Computed properties of AgIn2SbS2 (I-4m2)

This crystal was modelled from AgIn2AsS2 (I-4m2; itself a constructed crystal) by replacing As by Sb.

We optimised the atoms and lattice with plane-wave r2SCAN in VASP, keeping the symmetry. We then ran the hybrid HSE06 (VASP) on the result.

Computing times, on virtual CPUs of a shared Intel Xeon server
Method | k-points | One run
r2SCAN (VASP) | 10×10×10 | 6.3 min on 2 CPUs
SCAN (VASP) | 10×10×10 | 16 min on 1 CPU
TASK (VASP) | 10×10×10 | 35 min on 1 CPU
SOGGA11-X (VASP) | 5×5×5 | 7 min on 16 CPUs
HSE06 (VASP) | 10×10×10 | 55 min on 16 CPUs
One run is the wall time to compute the 6-atom cell from scratch, at fixed geometry with those k-points, plus any analysis of its bands, orbitals and charges, which differs between methods. HSE06 (VASP) takes its exact exchange from every second k-point along each axis.

Spin-orbit coupling is left out of the properties listed below, though the crystal holds Sb. The formation energy's elemental references include the S8 molecule. For the thermal conductivity, force constants were fitted to randomly displaced supercells, with k-meshes of their own, for the phonons' Boltzmann equation with three-phonon, four-phonon and isotope scattering. The crystal is perfect, ordered and at its 0 K volume, and conduction and scattering by electrons are left out. With r2SCAN or PBEsol, half of about 90 measured crystals came within a fifth and nine in ten within a factor of 2, not counting the softest and most anharmonic, for which no value is given. Heat that tunnels between modes is added, by Wigner's formula. Where a gap was too narrow for Born charges, long-range dipole forces are left out, which in tests changed a value by up to about 10%.

The crystal is tetragonal (I-4m2). Its primitive cell in fractional coordinates:
a, b, c = 4.33, 4.33, 9.454 Å; α, β, γ = 103.24°, 76.76°, 90°
S 0.5772 0.9228 0.8456
S 0.9228 0.5772 0.1544
Sb 0.25 0.25 0.5
Ag 0 0 0
In 0.3467 0.6533 0.3066
In 0.6533 0.3467 0.6934

At 0 K, PBEsol in the program GPAW finds no imaginary vibration at the zone centre.

Band gap (eV): r2SCAN gives 0.00, HSE06 gives 0.27
Formation energy (eV/atom): r2SCAN gives −0.385
Volume per atom (Å³): r2SCAN gives 27.95
Mean lattice thermal conductivity at 300 K (W/(m K)): r2SCAN gives 1.46

It has no band gap in r2SCAN. SOGGA11-X typically makes a semiconductor's gap 1.6 eV too wide. The hybrid SOGGA11-X in the program VASP disagrees on the band gap, giving 1.77 eV. PBEsol in the program VASP disagrees on the formation energy, giving −0.236 eV/atom.